Relaxed structures: Fm-3m Cu(100) on Pm-3n Nb3Pt(110)

6 cells of Cu(100) on 1 of Nb3Pt(110), with [011] along [001]; the film is strained by +2.2% and −3.6% in the plane and +1.0% along its normal. The learned potential PET-MAD placed the film on the substrate, for up to three pairs of terminations. DFT then relaxed up to 6 Å on each side of the interface, with the rest of the substrate held and the rest of the film rigid, and the same atoms of each slab alone.

The interface (Cu42Nb24Pt8), relaxed in r2SCAN+rVV10:
74
Lattice="5.1591 0 0 0 7.2961 0 0 0 40.32" pbc="T T F"
Nb 2.607 1.014 7.313
Nb 0.029 2.618 7.32
Pt 0.007 0.015 8.173
Pt 2.588 3.623 8.166
Nb 5.158 4.519 8.916
Nb 2.575 6.427 8.914
Nb 1.295 1.821 9.939
Nb 3.875 1.83 9.939
Nb 2.575 4.619 10.748
Nb 5.155 6.319 10.76
Pt 0.003 3.664 11.705
Pt 2.58 7.28 11.702
Nb 0 0.912 12.598
Nb 2.58 2.736 12.598
Nb 1.29 5.472 13.51
Nb 3.869 5.472 13.51
Nb 2.58 0.912 14.422
Nb 0 2.736 14.422
Pt 0 0 15.334
Pt 2.58 3.648 15.334
Nb 0 4.576 16.278
Nb 2.579 6.354 16.261
Nb 1.293 1.828 17.175
Nb 3.865 1.827 17.176
Nb 2.579 4.503 18.081
Nb 5.159 6.431 18.066
Pt 2.579 7.293 18.932
Pt 5.158 3.63 18.982
Nb 0 0.978 19.913
Nb 2.579 2.703 20.009
Nb 1.302 5.492 20.621
Nb 3.856 5.492 20.621
Cu 5.158 3.351 21.726
Cu 1.382 1.399 22.14
Cu 3.775 1.399 22.139
Cu 2.58 3.833 22.395
Cu 5.158 6.698 22.548
Cu 2.579 6.587 22.653
Cu 1.249 5.168 24.11
Cu 3.908 5.168 24.111
Cu 1.259 2.764 24.177
Cu 3.906 2.765 24.175
Cu 1.277 0.369 24.382
Cu 3.881 0.369 24.382
Cu 2.58 1.587 26.045
Cu 0.001 3.992 25.988
Cu 2.58 3.994 25.963
Cu 0 6.387 26.03
Cu 2.579 6.388 26.021
Cu 0 1.588 26.062
Cu 1.29 0.342 27.819
Cu 3.87 0.342 27.819
Cu 1.29 2.774 27.819
Cu 3.87 2.774 27.819
Cu 1.29 5.206 27.819
Cu 3.87 5.206 27.819
Cu 0 1.559 29.59
Cu 2.58 1.559 29.59
Cu 0 3.991 29.59
Cu 2.58 3.991 29.59
Cu 0 6.423 29.59
Cu 2.58 6.423 29.59
Cu 1.29 0.341 31.382
Cu 3.869 0.341 31.382
Cu 1.29 2.773 31.382
Cu 3.869 2.773 31.382
Cu 1.29 5.205 31.382
Cu 3.869 5.205 31.382
Cu 0.001 1.557 33.118
Cu 2.58 1.557 33.118
Cu 0.001 3.989 33.118
Cu 2.58 3.989 33.118
Cu 0.001 6.421 33.118
Cu 2.58 6.421 33.118

The strained slab of Fm-3m Cu(100) alone (Cu42), relaxed in r2SCAN+rVV10:
42
Lattice="5.1591 0 0 0 7.2961 0 0 0 24" pbc="T T F"
Cu 0.001 1.563 6.702
Cu 2.58 1.563 6.702
Cu 0.001 3.995 6.702
Cu 2.58 3.995 6.702
Cu 0.001 6.427 6.702
Cu 2.58 6.427 6.702
Cu 1.29 0.347 8.437
Cu 3.87 0.347 8.437
Cu 1.29 2.779 8.437
Cu 3.87 2.779 8.437
Cu 1.29 5.211 8.437
Cu 3.87 5.211 8.437
Cu 0 1.563 10.227
Cu 2.579 1.563 10.227
Cu 0 3.995 10.227
Cu 2.579 3.995 10.227
Cu 0 6.427 10.227
Cu 2.579 6.427 10.227
Cu 1.29 0.347 11.998
Cu 3.869 0.347 11.998
Cu 1.29 2.779 11.998
Cu 3.869 2.779 11.998
Cu 1.29 5.211 11.998
Cu 3.869 5.211 11.998
Cu 0 1.564 13.769
Cu 2.579 1.564 13.769
Cu 0 3.996 13.769
Cu 2.579 3.996 13.769
Cu 0 6.428 13.769
Cu 2.579 6.428 13.769
Cu 1.29 0.346 15.562
Cu 3.869 0.346 15.562
Cu 1.29 2.778 15.562
Cu 3.869 2.778 15.562
Cu 1.29 5.21 15.562
Cu 3.869 5.21 15.562
Cu 0.001 1.562 17.298
Cu 2.58 1.562 17.298
Cu 0.001 3.994 17.298
Cu 2.58 3.994 17.298
Cu 0.001 6.426 17.298
Cu 2.58 6.426 17.298

The interface (Cu42Nb24Pt8), relaxed in r2SCAN+rVV10:
74
Lattice="5.1591 0 0 0 7.2961 0 0 0 40.32" pbc="T T F"
Nb 5.157 4.402 7.362
Nb 2.578 6.551 7.358
Nb 1.291 1.82 8.226
Nb 3.869 1.823 8.221
Nb 2.58 4.573 8.87
Nb 0 6.372 8.871
Pt 0 3.697 10.026
Pt 2.581 7.244 10.031
Nb 5.157 0.901 10.794
Nb 2.575 2.747 10.794
Nb 1.293 5.467 11.746
Nb 3.873 5.47 11.747
Nb 2.58 0.912 12.654
Nb 0 2.736 12.654
Pt 0 0 13.566
Pt 2.58 3.648 13.566
Nb 0 4.56 14.478
Nb 2.58 6.384 14.478
Nb 1.29 1.824 15.39
Nb 3.869 1.824 15.39
Nb 2.576 4.575 16.343
Nb 5.157 6.368 16.343
Pt 5.157 3.701 17.227
Pt 2.577 7.242 17.227
Nb 5.157 1.008 18.04
Nb 2.577 2.638 18.039
Nb 1.287 5.471 19.145
Nb 3.866 5.47 19.14
Nb 2.575 0.766 19.988
Nb 5.153 2.879 19.99
Pt 5.153 0.211 20.539
Pt 2.574 3.433 20.54
Cu 1.283 1.817 22.279
Cu 3.862 1.817 22.279
Cu 1.202 4.29 22.379
Cu 3.942 4.291 22.379
Cu 1.358 6.636 22.376
Cu 3.777 6.636 22.37
Cu 2.57 0.608 24.14
Cu 5.148 0.603 24.095
Cu 2.571 3.026 24.098
Cu 5.151 3.021 24.142
Cu 2.57 5.457 24.168
Cu 5.149 5.471 24.169
Cu 1.28 1.815 25.913
Cu 3.859 1.815 25.913
Cu 1.287 4.242 25.931
Cu 3.853 4.242 25.931
Cu 1.273 6.685 25.931
Cu 3.865 6.685 25.931
Cu 2.57 0.599 27.719
Cu 5.149 0.599 27.719
Cu 2.57 3.031 27.719
Cu 5.149 3.031 27.719
Cu 2.57 5.463 27.719
Cu 5.149 5.463 27.719
Cu 1.28 1.815 29.49
Cu 3.859 1.815 29.49
Cu 1.28 4.247 29.49
Cu 3.859 4.247 29.49
Cu 1.28 6.679 29.49
Cu 3.859 6.679 29.49
Cu 2.569 0.598 31.282
Cu 5.149 0.598 31.282
Cu 2.569 3.029 31.282
Cu 5.149 3.029 31.282
Cu 2.569 5.461 31.282
Cu 5.149 5.461 31.282
Cu 1.28 1.813 33.018
Cu 3.86 1.813 33.018
Cu 1.28 4.245 33.018
Cu 3.86 4.245 33.018
Cu 1.28 6.677 33.018
Cu 3.86 6.677 33.018

The interface (Cu42Nb24Pt8), relaxed in r2SCAN+rVV10:
74
Lattice="5.1591 0 0 0 7.2961 0 0 0 40.32" pbc="T T F"
Nb 1.291 1.826 7.419
Nb 3.869 1.814 7.418
Nb 2.585 4.58 8.125
Nb 0.003 6.351 8.13
Pt 5.155 3.736 8.921
Pt 2.574 7.199 8.918
Nb 5.154 0.879 9.893
Nb 2.575 2.762 9.893
Nb 1.295 5.465 10.819
Nb 3.875 5.473 10.821
Nb 2.573 0.902 11.677
Nb 5.155 2.745 11.678
Pt 0 0 12.613
Pt 2.58 3.648 12.613
Nb 0 4.56 13.525
Nb 2.58 6.384 13.525
Nb 1.29 1.824 14.437
Nb 3.869 1.824 14.437
Nb 2.58 4.56 15.349
Nb 0 6.384 15.349
Pt 2.58 0.001 16.263
Pt 0 3.648 16.263
Nb 5.158 0.958 17.194
Nb 2.579 2.691 17.195
Nb 1.288 5.474 18.041
Nb 3.867 5.47 18.041
Nb 2.577 0.935 19.038
Nb 5.157 2.714 19.038
Pt 5.153 0.12 19.909
Pt 2.574 3.529 19.909
Nb 5.147 4.826 20.536
Nb 2.568 6.118 20.536
Cu 1.298 1.818 21.608
Cu 3.878 1.832 21.607
Cu 1.363 4.165 22.458
Cu 3.758 4.173 22.456
Cu 1.179 6.773 22.456
Cu 3.942 6.781 22.457
Cu 2.56 0.672 24.051
Cu 5.139 2.979 24.051
Cu 5.139 5.438 24.146
Cu 2.56 5.509 24.146
Cu 5.142 0.657 24.174
Cu 2.562 2.993 24.174
Cu 1.271 1.826 25.929
Cu 3.851 1.825 25.929
Cu 1.27 4.25 25.911
Cu 3.85 4.251 25.912
Cu 1.271 6.696 25.912
Cu 3.85 6.697 25.911
Cu 2.561 0.609 27.714
Cu 5.14 0.609 27.714
Cu 2.561 3.041 27.714
Cu 5.14 3.041 27.714
Cu 2.561 5.473 27.714
Cu 5.14 5.473 27.714
Cu 1.271 1.826 29.485
Cu 3.85 1.826 29.485
Cu 1.271 4.258 29.485
Cu 3.85 4.258 29.485
Cu 1.271 6.69 29.485
Cu 3.85 6.69 29.485
Cu 2.56 0.608 31.278
Cu 5.14 0.608 31.278
Cu 2.56 3.04 31.278
Cu 5.14 3.04 31.278
Cu 2.56 5.472 31.278
Cu 5.14 5.472 31.278
Cu 1.271 1.824 33.014
Cu 3.851 1.824 33.014
Cu 1.271 4.256 33.014
Cu 3.851 4.256 33.014
Cu 1.271 6.688 33.014
Cu 3.851 6.688 33.014
